Relaxed structures from a DFT study of Au on Si's site at the 90° Shockley partial in Si (Fd-3m)

They can include metastable forms and reference structures, such as a clean host or a free molecule. Learned potentials proposed many of the starting structures, and made any amorphous part.

The defect in the dipole's cell (AuSi575, net moment 1 μB), relaxed in r2SCAN:
576
Lattice="18.8602 -18.9094 0.0129 21.0645 18.9094 -0.0214 0 0 15.3992" pbc="T T T"
Si 19.635 -16.149 0.019
Si 21.823 -15.346 0.019
Si 15.056 -13.017 0.013
Si 21.736 -12.987 0.013
Si 17.279 -12.213 0.015
Si 23.922 -12.155 0.012
Si 10.546 -9.873 0.015
Si 17.257 -9.845 0.011
Si 23.904 -9.812 0.008
Si 19.485 -9.055 0.01
Si 19.523 -6.694 0.01
Si 26.144 -6.681 0
Si 8.26 -5.884 0.01
Si 15.071 -5.9 0.004
Si 21.753 -5.9 0.006
Si 28.358 -5.907 0.024
Si 34.836 -3.674 0.015
Si 28.434 -3.554 0.035
Si 15.171 -3.533 0.003
Si 21.866 -3.541 0.004
Si 3.681 -2.755 0.021
Si 17.446 -2.759 0.003
Si 17.741 -0.409 0.011
Si 1.081 0.397 0.033
Si 20.256 2.744 0.003
Si 33.976 2.659 0.004
Si 7.336 2.793 0.002
Si 13.74 2.894 0.016
Si 29.291 3.444 0.046
Si 22.504 3.542 0.002
Si 36.189 3.523 0.002
Si 15.949 3.604 0.005
Si 29.345 5.843 0.023
Si 16.012 5.939 0.008
Si 22.613 5.901 0.001
Si 31.598 6.631 0.001
Si 18.224 6.704 0.002
Si 24.856 6.68 0.004
Si 18.249 9.049 0.006
Si 24.889 9.047 0.002
Si 11.641 9.067 -0.011
Si 13.847 9.829 0.024
Si 20.455 9.846 -0.001
Si 27.124 9.831 0.012
Si 20.424 12.201 -0.001
Si 27.103 12.207 0
Si 16.033 12.91 0.001
Si 22.632 12.995 -0.004
Si 22.539 15.354 -0.005
Si 18.118 16.126 -0.004
Si 3.347 -0.396 0.083
Si 7.628 0.429 0.072
Si 13.826 12.164 0.056
Si 30.641 -2.78 0.178
Si 13.346 0.611 0.262
Si 31.276 -0.541 0.788
Si 11.133 0.617 1.255
Si 11.721 -3.426 1.805
Si 33.427 -0.635 1.761
Si 10.573 2.868 1.759
Si 16.31 -16.153 1.938
Si 18.513 -15.349 1.943
Si 18.416 -12.992 1.937
Si 25.021 -12.956 1.922
Si 13.889 -12.264 1.937
Si 20.624 -12.199 1.936
Si 13.89 -9.87 1.929
Si 20.597 -9.842 1.932
Si 27.188 -9.814 1.906
Si 16.13 -9.067 1.938
Si 29.405 -9.089 1.926
Si 9.429 -9.045 1.942
Si 22.806 -9.04 1.933
Si 29.408 -6.768 1.933
Si 16.169 -6.69 1.94
Si 22.84 -6.689 1.93
Si 9.436 -6.639 1.929
Si 18.417 -5.909 1.935
Si 25.056 -5.904 1.924
Si 11.688 -5.827 1.869
Si 25.153 -3.552 1.924
Si 4.835 -3.532 1.949
Si 18.525 -3.545 1.937
Si 20.778 -2.753 1.925
Si 14.059 -2.703 1.907
Si 21.054 -0.401 1.908
Si 27.641 -0.422 1.877
Si 23.328 0.389 1.856
Si 37.705 0.397 1.917
Si 23.611 2.74 1.918
Si 4.071 2.763 1.934
Si 16.962 2.753 1.935
Si 32.718 3.363 1.926
Si 19.189 3.542 1.93
Si 25.898 3.493 1.918
Si 6.222 3.61 1.905
Si 12.707 3.73 1.92
Si 32.715 5.784 1.92
Si 19.294 5.896 1.927
Si 25.979 5.87 1.919
Si 12.73 6.038 1.93
Si 14.946 6.738 1.933
Si 21.517 6.696 1.925
Si 8.339 6.772 1.861
Si 28.261 9.036 1.937
Si 14.952 9.066 1.944
Si 21.554 9.055 1.926
Si 17.156 9.832 1.934
Si 23.777 9.848 1.924
Si 17.127 12.171 1.939
Si 23.756 12.212 1.924
Si 19.313 12.983 1.926
Si 25.978 13.011 1.925
Si 19.22 15.334 1.923
Si 21.402 16.143 1.919
Si 21.079 18.501 1.927
Si 31.6 -6.002 2.021
Si 33.784 -2.931 1.959
Si 27.371 -2.778 1.953
Si 7.059 -2.705 1.957
Si 14.528 -0.374 2.007
Si 4.477 0.416 2.003
Si 16.746 0.399 1.957
Si 30.368 2.642 2.018
Si 28.238 6.638 1.962
Si 31.593 -3.673 2.097
Si 6.79 -0.338 2.108
Si 29.828 0.338 2.366
Si 11.233 -0.341 3.463
Si 34.314 0.339 3.731
Si 9.463 3.685 3.695
Si 26.089 -9.066 3.838
Si 12.776 -9.035 3.846
Si 26.097 -6.738 3.849
Si 12.794 -6.634 3.824
Si 21.856 -3.549 3.848
Si 24.083 -2.757 3.844
Si 10.661 -2.649 3.753
Si 24.303 -0.402 3.817
Si 36.604 -0.419 3.812
Si 26.523 0.369 3.765
Si 33.986 2.7 3.829
Si 13.681 2.783 3.827
Si 22.513 3.54 3.841
Si 36.207 3.53 3.837
Si 22.622 5.904 3.844
Si 9.446 6.01 3.764
Si 24.867 6.688 3.839
Si 24.906 9.064 3.843
Si 27.145 12.259 3.846
Si 22.622 12.986 3.847
Si 22.523 15.343 3.844
Si 19.639 -16.146 3.869
Si 21.825 -15.342 3.87
Si 15.062 -13.013 3.858
Si 21.729 -12.991 3.862
Si 17.285 -12.215 3.861
Si 23.922 -12.193 3.857
Si 10.547 -9.874 3.861
Si 17.262 -9.85 3.858
Si 23.89 -9.849 3.855
Si 19.487 -9.061 3.857
Si 19.524 -6.701 3.855
Si 28.312 -6.034 3.853
Si 15.056 -5.873 3.863
Si 21.749 -5.904 3.854
Si 8.323 -5.803 3.863
Si 28.339 -3.725 3.862
Si 34.842 -3.637 3.903
Si 15.131 -3.495 3.868
Si 8.312 -3.387 3.854
Si 3.657 -2.763 3.865
Si 17.426 -2.745 3.864
Si 3.332 -0.403 3.872
Si 17.723 -0.395 3.917
Si 1.098 0.405 3.85
Si 13.43 0.424 3.901
Si 19.994 0.393 3.864
Si 20.265 2.744 3.852
Si 26.981 2.701 3.871
Si 7.29 2.894 3.857
Si 15.897 3.551 3.855
Si 29.35 5.826 3.91
Si 15.989 5.903 3.857
Si 31.605 6.629 3.851
Si 18.206 6.679 3.853
Si 11.639 6.774 3.851
Si 18.239 9.027 3.854
Si 11.638 9.095 3.858
Si 13.856 9.816 3.877
Si 20.445 9.835 3.852
Si 27.145 9.868 3.852
Si 13.846 12.139 3.909
Si 20.417 12.191 3.851
Si 16.032 12.936 3.875
Si 18.123 16.139 3.851
Si 30.472 -2.861 4.029
Si 29.317 3.428 3.966
Si 7.699 0.604 4.125
Si 29.894 -0.615 4.558
Si 9.904 0.608 5.124
Si 27.681 -0.612 5.53
Si 10.441 2.853 5.628
Si 11.713 -3.435 5.738
Si 33.43 -0.437 5.732
Si 37.716 0.397 5.728
Si 8.352 6.75 5.714
Si 16.296 -16.156 5.791
Si 18.503 -15.357 5.795
Si 18.409 -12.998 5.791
Si 25.018 -12.943 5.796
Si 13.938 -12.209 5.783
Si 20.618 -12.208 5.789
Si 20.586 -9.852 5.786
Si 13.914 -9.833 5.77
Si 27.193 -9.826 5.759
Si 22.794 -9.059 5.779
Si 29.399 -9.063 5.793
Si 9.429 -9.048 5.787
Si 16.15 -9.05 5.781
Si 16.183 -6.682 5.778
Si 22.819 -6.713 5.781
Si 29.4 -6.741 5.8
Si 9.435 -6.646 5.785
Si 31.606 -6.003 5.842
Si 18.428 -5.907 5.78
Si 25.029 -5.943 5.774
Si 11.683 -5.833 5.763
Si 25.091 -3.608 5.776
Si 4.819 -3.546 5.781
Si 18.536 -3.548 5.778
Si 27.299 -2.896 5.766
Si 20.787 -2.753 5.776
Si 33.713 -2.802 5.789
Si 7.029 -2.707 5.772
Si 14.021 -2.697 5.817
Si 21.06 -0.403 5.783
Si 4.312 0.409 5.826
Si 16.591 0.404 5.844
Si 23.293 0.405 5.759
Si 16.949 2.747 5.783
Si 4.072 2.773 5.784
Si 23.591 2.754 5.773
Si 19.183 3.533 5.774
Si 25.863 3.532 5.769
Si 32.856 3.506 5.785
Si 6.23 3.631 5.801
Si 12.654 3.584 5.754
Si 12.699 5.93 5.762
Si 19.292 5.89 5.775
Si 25.965 5.898 5.771
Si 32.781 5.879 5.773
Si 14.913 6.692 5.783
Si 21.517 6.687 5.77
Si 28.219 6.676 5.797
Si 14.937 9.031 5.798
Si 21.554 9.047 5.773
Si 28.254 9.059 5.781
Si 17.148 9.803 5.78
Si 23.777 9.837 5.77
Si 17.131 12.142 5.781
Si 23.751 12.202 5.769
Si 19.311 12.982 5.776
Si 25.97 13 5.769
Si 19.228 15.339 5.774
Si 21.412 16.146 5.773
Si 21.114 18.51 5.757
Si 31.585 -3.681 5.895
Si 6.523 -0.372 5.885
Si 14.267 -0.336 5.946
Si 30.63 2.684 5.875
Si 31.246 0.377 6.163
Si 9.812 -0.373 7.309
Si 26.737 0.343 7.518
Si 10.411 -2.681 7.596
Si 24.432 -0.405 7.629
Si 34.513 0.365 7.629
Si 9.46 3.678 7.587
Si 9.438 6.001 7.641
Si 19.633 -16.15 7.724
Si 21.822 -15.347 7.722
Si 15.066 -13 7.716
Si 21.733 -12.99 7.715
Si 17.288 -12.205 7.718
Si 23.919 -12.16 7.713
Si 10.548 -9.866 7.714
Si 17.261 -9.839 7.713
Si 23.898 -9.818 7.708
Si 12.785 -9.054 7.697
Si 19.487 -9.053 7.712
Si 26.106 -9.035 7.685
Si 12.816 -6.668 7.675
Si 19.522 -6.692 7.711
Si 26.131 -6.696 7.699
Si 8.261 -5.883 7.709
Si 15.073 -5.898 7.705
Si 21.75 -5.901 7.707
Si 28.344 -5.929 7.721
Si 28.39 -3.584 7.725
Si 34.82 -3.642 7.685
Si 8.188 -3.509 7.699
Si 15.172 -3.531 7.704
Si 21.857 -3.542 7.707
Si 3.682 -2.754 7.724
Si 17.447 -2.758 7.704
Si 24.091 -2.75 7.698
Si 17.743 -0.408 7.713
Si 36.724 -0.415 7.675
Si 1.08 0.398 7.745
Si 19.983 0.394 7.695
Si 20.253 2.743 7.702
Si 27.009 2.703 7.653
Si 34.007 2.701 7.717
Si 7.335 2.793 7.702
Si 13.74 2.894 7.716
Si 22.499 3.543 7.698
Si 29.318 3.452 7.717
Si 36.218 3.543 7.709
Si 15.949 3.603 7.706
Si 29.351 5.845 7.704
Si 16.012 5.938 7.709
Si 22.611 5.902 7.699
Si 31.605 6.642 7.696
Si 11.642 6.743 7.683
Si 18.225 6.7 7.702
Si 24.853 6.683 7.698
Si 18.251 9.044 7.705
Si 24.889 9.05 7.698
Si 11.642 9.066 7.691
Si 13.85 9.821 7.723
Si 20.456 9.845 7.699
Si 27.122 9.84 7.705
Si 20.426 12.201 7.7
Si 27.102 12.213 7.698
Si 16.027 12.932 7.691
Si 22.633 12.995 7.697
Si 22.541 15.354 7.698
Si 18.112 16.131 7.693
Si 3.347 -0.396 7.79
Si 7.628 0.429 7.772
Si 13.833 12.153 7.754
Si 30.605 -2.858 7.853
Si 13.348 0.611 7.962
Si 31.148 -0.61 8.33
Si 11.134 0.617 8.954
Si 33.332 -0.618 9.385
Si 11.722 -3.425 9.506
Si 27.584 -0.417 9.544
Si 10.574 2.868 9.459
Si 18.512 -15.35 9.649
Si 18.415 -12.993 9.641
Si 25.021 -12.955 9.623
Si 13.889 -12.262 9.639
Si 20.623 -12.199 9.638
Si 13.89 -9.868 9.63
Si 20.596 -9.842 9.634
Si 27.187 -9.814 9.607
Si 16.131 -9.066 9.64
Si 29.404 -9.089 9.628
Si 9.429 -9.043 9.64
Si 22.805 -9.04 9.634
Si 29.405 -6.767 9.634
Si 16.169 -6.689 9.641
Si 22.839 -6.69 9.632
Si 9.436 -6.637 9.629
Si 18.417 -5.909 9.638
Si 25.055 -5.903 9.624
Si 11.689 -5.826 9.569
Si 25.15 -3.552 9.624
Si 18.525 -3.545 9.641
Si 33.76 -2.909 9.625
Si 20.778 -2.753 9.632
Si 27.366 -2.774 9.648
Si 14.06 -2.703 9.608
Si 21.054 -0.401 9.617
Si 23.327 0.391 9.569
Si 37.688 0.394 9.636
Si 23.607 2.743 9.609
Si 4.072 2.763 9.636
Si 16.963 2.753 9.635
Si 32.717 3.375 9.631
Si 19.189 3.541 9.631
Si 25.892 3.5 9.597
Si 6.223 3.611 9.606
Si 12.708 3.73 9.621
Si 32.713 5.793 9.619
Si 19.295 5.895 9.628
Si 25.977 5.877 9.611
Si 12.731 6.038 9.63
Si 14.946 6.738 9.635
Si 21.518 6.695 9.625
Si 28.234 6.652 9.636
Si 8.339 6.771 9.563
Si 28.259 9.045 9.626
Si 14.952 9.066 9.647
Si 21.555 9.054 9.626
Si 17.156 9.834 9.627
Si 23.779 9.847 9.623
Si 17.125 12.173 9.623
Si 23.757 12.211 9.624
Si 19.312 12.985 9.625
Si 25.98 13.011 9.626
Si 19.215 15.336 9.619
Si 21.399 16.143 9.621
Si 21.069 18.5 9.639
Si 16.308 -16.154 9.651
Si 31.601 -6.018 9.716
Si 4.836 -3.532 9.651
Si 7.06 -2.705 9.657
Si 14.53 -0.374 9.709
Si 4.481 0.416 9.705
Si 16.748 0.399 9.66
Si 30.355 2.678 9.699
Si 31.589 -3.695 9.78
Si 6.793 -0.338 9.809
Si 29.768 0.373 9.902
Si 11.233 -0.341 11.162
Si 34.188 0.29 11.439
Si 9.465 3.685 11.395
Si 26.098 -9.05 11.539
Si 12.773 -9.038 11.547
Si 26.115 -6.716 11.548
Si 12.793 -6.636 11.525
Si 24.093 -2.753 11.549
Si 10.661 -2.649 11.454
Si 24.325 -0.401 11.527
Si 36.538 -0.43 11.512
Si 26.554 0.376 11.476
Si 33.945 2.667 11.543
Si 13.682 2.783 11.527
Si 22.517 3.54 11.54
Si 36.177 3.508 11.543
Si 22.624 5.903 11.544
Si 9.447 6.011 11.464
Si 24.869 6.687 11.538
Si 18.239 9.03 11.55
Si 24.907 9.062 11.543
Si 20.416 12.19 11.549
Si 27.146 12.255 11.546
Si 22.622 12.984 11.547
Si 22.521 15.341 11.543
Si 18.113 16.139 11.546
Si 19.642 -16.145 11.572
Si 21.828 -15.339 11.572
Si 15.047 -13.031 11.561
Si 21.733 -12.987 11.563
Si 17.273 -12.225 11.564
Si 23.927 -12.185 11.558
Si 10.545 -9.876 11.562
Si 17.257 -9.857 11.56
Si 23.898 -9.839 11.555
Si 19.484 -9.064 11.559
Si 19.525 -6.703 11.557
Si 28.331 -5.998 11.554
Si 15.055 -5.874 11.564
Si 21.752 -5.903 11.556
Si 8.323 -5.805 11.563
Si 28.382 -3.675 11.558
Si 34.835 -3.647 11.565
Si 15.13 -3.496 11.569
Si 21.863 -3.548 11.553
Si 8.312 -3.389 11.555
Si 3.656 -2.765 11.566
Si 17.425 -2.745 11.566
Si 3.333 -0.405 11.572
Si 17.725 -0.396 11.621
Si 1.101 0.405 11.551
Si 13.43 0.424 11.601
Si 19.997 0.393 11.572
Si 20.268 2.745 11.552
Si 26.96 2.719 11.553
Si 7.291 2.895 11.557
Si 29.267 3.468 11.633
Si 15.898 3.552 11.556
Si 15.99 5.904 11.558
Si 29.333 5.855 11.585
Si 31.596 6.626 11.551
Si 18.207 6.682 11.551
Si 11.639 6.775 11.551
Si 11.637 9.096 11.559
Si 13.854 9.819 11.58
Si 20.445 9.834 11.55
Si 27.146 9.863 11.551
Si 13.839 12.143 11.614
Si 16.028 12.928 11.557
Si 30.529 -2.806 11.703
Si 7.703 0.605 11.824
Si 30.029 -0.491 12.073
Si 9.906 0.608 12.824
Si 27.804 -0.567 13.212
Si 10.442 2.853 13.328
Si 11.711 -3.436 13.438
Si 37.694 0.388 13.412
Si 8.353 6.753 13.414
Si 21.101 18.508 13.446
Si 16.286 -16.164 13.489
Si 18.495 -15.36 13.493
Si 18.407 -13.001 13.49
Si 25.02 -12.941 13.496
Si 13.91 -12.241 13.484
Si 20.618 -12.206 13.488
Si 13.9 -9.855 13.47
Si 20.591 -9.848 13.486
Si 27.194 -9.822 13.459
Si 9.427 -9.052 13.488
Si 16.139 -9.063 13.481
Si 29.398 -9.058 13.492
Si 22.801 -9.05 13.479
Si 16.178 -6.692 13.477
Si 22.834 -6.701 13.48
Si 29.4 -6.733 13.501
Si 9.434 -6.649 13.485
Si 31.597 -5.982 13.545
Si 18.424 -5.912 13.48
Si 25.048 -5.92 13.475
Si 11.681 -5.835 13.463
Si 18.536 -3.552 13.478
Si 25.134 -3.579 13.475
Si 4.819 -3.549 13.481
Si 33.752 -2.885 13.495
Si 20.788 -2.754 13.477
Si 27.354 -2.85 13.47
Si 7.029 -2.708 13.471
Si 14.02 -2.698 13.517
Si 33.379 -0.581 13.464
Si 21.072 -0.404 13.487
Si 4.317 0.409 13.524
Si 16.589 0.405 13.544
Si 23.314 0.401 13.468
Si 16.951 2.747 13.483
Si 30.471 2.678 13.534
Si 4.075 2.774 13.483
Si 23.592 2.753 13.475
Si 32.77 3.429 13.487
Si 19.186 3.535 13.474
Si 25.861 3.531 13.473
Si 6.232 3.633 13.5
Si 12.655 3.585 13.454
Si 32.744 5.833 13.475
Si 12.7 5.93 13.462
Si 19.293 5.893 13.475
Si 25.963 5.897 13.474
Si 14.912 6.695 13.483
Si 21.52 6.687 13.471
Si 28.218 6.667 13.502
Si 14.935 9.035 13.499
Si 21.554 9.047 13.472
Si 28.253 9.053 13.483
Si 17.146 9.806 13.476
Si 23.779 9.835 13.47
Si 17.127 12.145 13.475
Si 23.751 12.199 13.468
Si 19.31 12.98 13.473
Si 25.972 12.995 13.469
Si 19.221 15.335 13.47
Si 21.405 16.145 13.469
Si 31.581 -3.652 13.604
Si 6.525 -0.373 13.584
Si 14.265 -0.336 13.646
Au 31.173 0.386 13.956
Si 9.812 -0.373 15.009
Si 26.807 0.34 15.227
Si 10.41 -2.682 15.296
Si 24.476 -0.405 15.332
Si 34.489 0.32 15.318
Si 9.46 3.678 15.286
Si 9.438 6.002 15.34
Si 12.781 -9.06 15.396
Si 26.112 -9.025 15.385
Si 12.815 -6.672 15.373
Si 8.187 -3.51 15.398
Si 24.105 -2.746 15.394
Si 36.72 -0.422 15.362
Si 19.982 0.394 15.39
Si 27 2.704 15.368
Si 11.642 6.744 15.381
